Relaxed surfaces of MoTc4BeSi2 (I4/mcm)

Miller indices refer to the conventional cell with roughly a = 9.4 Å, c = 4.7 Å. A slab's termination, or an adsorbate's site, needn't be the most stable one. Unless it was free, the lattice is the bulk crystal's, which may come from another functional.

A (001) slab (10 Be, 10 Mo, 20 Si and 40 Tc atoms), relaxed in r2SCAN:
80
Lattice="9.3646 0 0 0 9.3646 0 0 0 26.4058" pbc="T T F"
Mo 0 4.682 7.305
Be 4.682 4.682 7.637
Si 1.702 3.018 8.167
Si 7.663 6.346 8.167
Si 6.367 1.644 8.486
Si 2.998 7.721 8.486
Tc 6.744 4.063 8.612
Tc 2.62 5.301 8.612
Tc 2.009 0.656 8.719
Tc 8.775 2.111 8.673
Tc 4.081 2.67 8.688
Tc 5.284 6.695 8.688
Tc 0.59 7.253 8.673
Tc 7.356 8.709 8.719
Mo 4.682 0 9.327
Mo 0 4.682 9.567
Be 0 0 9.757
Be 4.682 4.682 9.794
Si 3.079 1.584 10.795
Si 7.749 3.066 10.815
Si 1.616 6.299 10.815
Si 6.286 7.78 10.795
Tc 7.287 0.707 10.899
Tc 0.707 2.084 10.886
Tc 5.384 2.598 10.889
Tc 2.597 3.967 10.859
Tc 6.768 5.397 10.859
Tc 3.981 6.767 10.889
Tc 8.657 7.281 10.886
Tc 2.078 8.658 10.899
Mo 4.682 0 11.917
Mo 0 4.682 12.022
Be 0 0 12.061
Be 4.682 4.682 12.059
Tc 2.101 0.664 13.203
Si 6.302 1.62 13.203
Tc 8.692 2.089 13.203
Tc 4.023 2.578 13.203
Si 1.642 3.048 13.203
Tc 6.763 4.017 13.203
Tc 2.602 5.348 13.203
Si 7.723 6.316 13.203
Tc 5.341 6.787 13.203
Tc 0.673 7.276 13.203
Si 3.062 7.745 13.203
Tc 7.264 8.701 13.203
Be 0 0 14.344
Be 4.682 4.682 14.347
Mo 0 4.682 14.384
Mo 4.682 0 14.489
Tc 7.287 0.707 15.506
Tc 0.707 2.084 15.519
Tc 5.384 2.598 15.517
Tc 2.597 3.967 15.547
Tc 6.768 5.397 15.547
Tc 3.981 6.767 15.517
Tc 8.657 7.281 15.519
Tc 2.078 8.658 15.506
Si 3.079 1.584 15.611
Si 7.749 3.066 15.59
Si 1.616 6.299 15.59
Si 6.286 7.78 15.611
Be 0 0 16.649
Be 4.682 4.682 16.612
Mo 0 4.682 16.839
Mo 4.682 0 17.078
Tc 2.009 0.656 17.687
Tc 8.775 2.111 17.733
Tc 4.081 2.67 17.718
Tc 5.284 6.695 17.718
Tc 0.59 7.253 17.733
Tc 7.356 8.709 17.687
Tc 6.744 4.063 17.794
Tc 2.62 5.301 17.794
Si 6.367 1.644 17.919
Si 2.998 7.721 17.919
Si 1.702 3.018 18.239
Si 7.663 6.346 18.239
Be 4.682 4.682 18.769
Mo 0 4.682 19.1

A (001) slab (10 Be, 10 Mo, 20 Si and 40 Tc atoms), relaxed in r2SCAN with the first 32 atoms held:
80
Lattice="9.3646 0 0 0 9.3646 0 0 0 25.2232" pbc="T T F"
Tc 7.296 0.666 10.838
Si 3.04 1.643 10.838
Tc 0.666 2.069 10.838
Tc 5.348 2.614 10.838
Si 7.722 3.04 10.838
Tc 2.614 4.017 10.838
Tc 6.751 5.348 10.838
Si 1.643 6.325 10.838
Tc 4.017 6.751 10.838
Tc 8.699 7.296 10.838
Si 6.325 7.722 10.838
Tc 2.069 8.699 10.838
Be 0 0 12.02
Mo 4.682 0 12.02
Mo 0 4.682 12.02
Be 4.682 4.682 12.02
Tc 2.069 0.666 13.203
Si 6.325 1.643 13.203
Tc 8.699 2.069 13.203
Tc 4.017 2.614 13.203
Si 1.643 3.04 13.203
Tc 6.751 4.017 13.203
Tc 2.614 5.348 13.203
Si 7.722 6.325 13.203
Tc 5.348 6.751 13.203
Tc 0.666 7.296 13.203
Si 3.04 7.722 13.203
Tc 7.296 8.699 13.203
Be 0 0 14.385
Mo 4.682 0 14.385
Mo 0 4.682 14.385
Be 4.682 4.682 14.385
Mo 4.682 0 7.287
Mo 0 4.682 7.287
Be 0 0 7.591
Be 4.682 4.682 7.591
Si 6.353 1.67 8.257
Si 1.67 3.012 8.257
Si 7.694 6.353 8.257
Si 3.012 7.694 8.257
Tc 2.066 0.61 8.582
Tc 8.754 2.066 8.582
Tc 4.072 2.617 8.582
Tc 6.748 4.072 8.582
Tc 2.617 5.293 8.582
Tc 5.293 6.748 8.582
Tc 0.61 7.299 8.582
Tc 7.299 8.754 8.582
Mo 4.682 0 9.58
Mo 0 4.682 9.58
Be 0 0 9.734
Be 4.682 4.682 9.734
Tc 7.29 0.725 15.502
Tc 0.725 2.074 15.502
Tc 5.408 2.608 15.502
Tc 2.608 3.957 15.502
Tc 6.756 5.408 15.502
Tc 3.957 6.756 15.502
Tc 8.639 7.29 15.502
Tc 2.074 8.639 15.502
Si 3.115 1.568 15.586
Si 7.797 3.115 15.586
Si 1.568 6.25 15.586
Si 6.25 7.797 15.586
Be 0 0 16.613
Be 4.682 4.682 16.613
Mo 4.682 0 17.077
Mo 0 4.682 17.077
Tc 2.034 0.629 17.668
Tc 8.736 2.034 17.668
Tc 4.054 2.648 17.668
Tc 6.716 4.054 17.668
Tc 2.648 5.311 17.668
Tc 5.311 6.716 17.668
Tc 0.629 7.331 17.668
Tc 7.331 8.736 17.668
Si 6.332 1.649 17.955
Si 1.649 3.033 17.955
Si 7.715 6.332 17.955
Si 3.033 7.715 17.955

A (101) slab (6 Be, 6 Mo, 12 Si and 24 Tc atoms), relaxed in r2SCAN:
48
Lattice="7.0315 0 0 0.7956 6.9863 0 0 0 26.6464" pbc="T T F"
Tc 1.551 4.029 7.789
Si 3.607 5.402 7.78
Si 5.405 0.732 7.872
Mo 6.106 5.172 7.862
Be 1.979 1.638 8.136
Tc 4.092 2.939 8.114
Tc 1.479 6.585 8.436
Tc 6.839 2.5 8.774
Tc 3.379 0.212 9.422
Si 0.601 4.618 9.975
Mo 5.065 4.602 9.967
Be 1.211 1.045 10.248
Tc 2.507 3.129 10.165
Tc 6.819 6.945 10.301
Si 4.713 2.018 10.4
Tc 2.51 5.702 10.974
Tc 6.855 2.619 11.479
Si 4.723 6.383 11.859
Tc 2.663 1.407 12.18
Be 0.398 0.352 12.287
Mo 4.329 3.837 12.256
Tc 6.857 5.256 12.417
Si 1.707 3.728 12.615
Tc 5.175 1.141 13.021
Tc 2.652 5.845 13.626
Si 6.12 3.259 14.032
Tc 0.97 1.731 14.229
Mo 3.498 3.149 14.391
Be 7.429 6.634 14.359
Tc 5.164 5.579 14.466
Si 3.105 0.603 14.787
Tc 0.972 4.367 15.167
Tc 5.317 1.284 15.672
Si 3.114 4.969 16.247
Tc 1.008 0.041 16.345
Be 6.616 5.941 16.399
Tc 5.32 3.857 16.481
Mo 2.762 2.384 16.68
Si 7.226 2.368 16.671
Tc 4.448 6.774 17.225
Tc 0.988 4.487 17.872
Tc 6.348 0.402 18.21
Tc 3.735 4.048 18.532
Be 5.848 5.348 18.511
Mo 1.721 1.814 18.784
Si 2.422 6.255 18.774
Si 4.22 1.584 18.867
Tc 6.276 2.958 18.858

A (110) slab (8 Be, 8 Mo, 16 Si and 32 Tc atoms), relaxed in r2SCAN:
64
Lattice="4.7303 0 0 0 13.2435 0 0 0 27.8235" pbc="T T F"
Be 1.183 0 7.418
Be 3.548 0 7.418
Si 0 3.343 8.166
Si 2.365 9.9 8.166
Tc 2.365 1.956 8.366
Tc 0 11.288 8.366
Tc 2.365 4.446 8.469
Tc 0 8.798 8.469
Tc 0 1.051 9.146
Tc 2.365 12.193 9.146
Tc 0 5.597 9.277
Tc 2.365 7.647 9.277
Si 2.365 0.988 10.614
Mo 1.167 3.308 10.634
Mo 3.564 3.308 10.634
Si 2.365 5.636 10.594
Si 0 7.608 10.594
Mo 1.199 9.936 10.634
Mo 3.532 9.936 10.634
Si 0 12.255 10.614
Tc 0 0.967 11.928
Tc 2.365 12.277 11.928
Tc 0 5.63 11.963
Tc 2.365 7.614 11.963
Tc 2.365 1.946 12.94
Si 0 3.287 12.935
Tc 2.365 4.716 12.93
Tc 0 8.528 12.93
Si 2.365 9.957 12.935
Tc 0 11.298 12.94
Be 1.183 0 13.89
Be 3.548 0 13.89
Be 1.183 6.622 13.934
Be 3.548 6.622 13.934
Tc 0 1.906 14.894
Si 2.365 3.335 14.888
Tc 0 4.676 14.884
Tc 2.365 8.568 14.884
Si 0 9.908 14.888
Tc 2.365 11.337 14.894
Tc 2.365 0.992 15.861
Tc 2.365 5.655 15.896
Tc 0 7.588 15.896
Tc 0 12.251 15.861
Si 0 0.986 17.23
Mo 1.199 3.314 17.19
Mo 3.532 3.314 17.19
Si 0 5.633 17.21
Si 2.365 7.61 17.21
Mo 1.167 9.929 17.19
Mo 3.564 9.929 17.19
Si 2.365 12.257 17.23
Tc 2.365 1.025 18.546
Tc 0 12.218 18.546
Tc 2.365 5.571 18.678
Tc 0 7.672 18.678
Tc 0 2.176 19.355
Tc 2.365 11.067 19.355
Tc 0 4.666 19.457
Tc 2.365 8.578 19.457
Si 2.365 3.279 19.657
Si 0 9.965 19.657
Be 1.183 6.622 20.406
Be 3.548 6.622 20.406

A (211) slab (8 Be, 8 Mo, 16 Si and 32 Tc atoms), relaxed in r2SCAN:
64
Lattice="7.0315 0 0 -2.3867 9.4073 0 0 0 26.6288" pbc="T T F"
Tc 5.332 3.819 7.723
Be -0.03 5.579 7.737
Tc 4.687 6.327 7.692
Tc 0.003 7.948 7.822
Si 2.42 7.214 7.945
Mo 4.321 0.268 7.96
Si 1.602 1.042 8.092
Si 2.925 4.738 8.323
Tc 4.378 8.802 8.617
Si 6.225 1.775 8.795
Tc 0.796 3.604 8.803
Mo 3.623 2.274 9.151
Be -1.231 7.032 9.568
Tc 1.046 6.125 9.805
Tc 5.249 4.708 9.897
Tc 0.164 9.036 10.022
Tc 3.477 6.712 10.29
Tc 5.17 0.314 10.6
Tc 0.925 1.563 10.604
Mo 2.771 3.917 10.864
Be -2.065 8.618 11.006
Si 0.164 4.132 11.199
Tc 5.285 2.701 11.719
Si 1.545 7.959 11.71
Si 3.114 1.533 11.768
Tc -0.646 6.718 11.809
Si 4.453 5.331 12.323
Be 6.624 0.798 12.536
Mo 1.923 5.475 12.509
Tc 3.715 7.807 12.895
Tc -0.561 9.196 12.944
Tc 1.061 2.734 13.061
Tc 4.38 0.431 13.568
Tc 3.615 3.375 13.685
Tc -0.662 4.764 13.734
Be 5.847 2.367 14.093
Mo 1.131 7.096 14.12
Si -1.4 7.241 14.306
Tc 3.7 5.854 14.819
Tc 0.156 0.463 14.91
Si 2.326 1.632 14.861
Si 1.509 4.612 14.919
Si 2.89 8.44 15.43
Be 5.118 3.953 15.623
Mo 0.283 8.654 15.765
Tc 4.515 1.601 16.025
Tc 0.271 2.851 16.029
Tc -0.423 5.86 16.339
Tc 2.889 3.535 16.607
Tc 4.836 7.863 16.732
Tc 2.008 6.447 16.823
Be 4.284 5.539 17.061
Mo 1.817 0.891 17.478
Si 6.247 1.389 17.834
Tc 2.257 8.968 17.826
Tc 5.707 3.769 18.012
Si 0.128 7.833 18.306
Si 3.838 2.122 18.537
Mo 1.119 2.896 18.668
Si 0.634 5.357 18.683
Tc 3.051 4.624 18.807
Tc 5.398 6.245 18.936
Be 3.084 6.992 18.892
Tc 4.753 8.752 18.905

A (112) slab (10 Be, 10 Mo, 20 Si and 40 Tc atoms), relaxed in r2SCAN:
80
Lattice="7.0315 0 0 0 13.2435 0 0 0 25.7167" pbc="T T F"
Be 1.16 0.048 7.614
Si 4.653 1.043 7.579
Si 6.881 10.031 7.835
Tc 6.107 12.369 7.974
Tc 6.397 7.551 8.102
Mo 4.43 9.899 8.232
Mo 4.52 3.489 8.294
Tc 6.887 1.891 8.37
Tc 6.774 4.77 8.443
Si 1.81 3.34 8.533
Tc 1.56 8.532 8.882
Tc 1.665 11.317 8.872
Si 3.907 7.613 9.029
Si 3.906 12.245 9.035
Tc 2.555 1.03 9.144
Tc 2.502 5.583 9.202
Be 0.397 13.238 9.68
Be 0.413 6.585 9.816
Tc 5.112 5.699 9.977
Tc 5.143 0.935 10.068
Tc 6.048 8.542 10.32
Tc 6.033 11.294 10.303
Si 6.013 3.283 10.386
Mo 3.5 3.31 10.534
Mo 3.58 9.916 10.476
Si 0.922 9.937 10.937
Tc 0.886 1.981 11.032
Tc 0.881 4.625 11.057
Tc 1.859 7.629 11.337
Tc 1.862 12.25 11.313
Si 3.109 1.013 11.695
Si 3.092 5.603 11.709
Be 6.603 6.625 11.815
Be 6.631 13.238 11.79
Tc 4.384 7.645 12.2
Tc 4.381 12.222 12.17
Tc 5.266 4.691 12.507
Si 5.306 9.94 12.483
Tc 5.271 1.938 12.575
Mo 2.712 9.948 12.827
Mo 2.729 3.296 12.889
Tc 0.17 11.306 13.142
Si 0.134 3.303 13.234
Tc 0.174 8.552 13.21
Tc 1.059 1.022 13.546
Tc 1.056 5.599 13.517
Be 5.84 0.006 13.926
Be 5.869 6.619 13.901
Si 2.349 7.64 14.007
Si 2.331 12.23 14.022
Tc 3.579 0.993 14.404
Tc 3.581 5.615 14.38
Tc 4.559 8.619 14.66
Tc 4.554 11.263 14.684
Si 4.518 3.307 14.779
Mo 1.86 3.327 15.241
Mo 1.94 9.933 15.183
Si 6.459 9.96 15.331
Tc 6.438 1.95 15.414
Tc 6.424 4.701 15.397
Tc 0.297 12.308 15.649
Tc 0.329 7.545 15.739
Be 5.028 6.659 15.901
Be 5.044 0.005 16.037
Tc 2.938 7.66 16.515
Tc 2.886 12.214 16.573
Si 1.534 0.998 16.682
Si 1.533 5.631 16.688
Tc 3.776 1.927 16.845
Tc 3.881 4.712 16.835
Si 3.631 9.904 17.184
Tc 5.698 8.473 17.273
Tc 5.584 11.353 17.347
Mo 0.92 9.755 17.423
Mo 1.01 3.345 17.485
Tc 6.075 5.693 17.615
Tc 6.365 0.874 17.743
Si 5.591 3.213 17.882
Si 0.788 12.201 18.138
Be 4.28 13.196 18.103
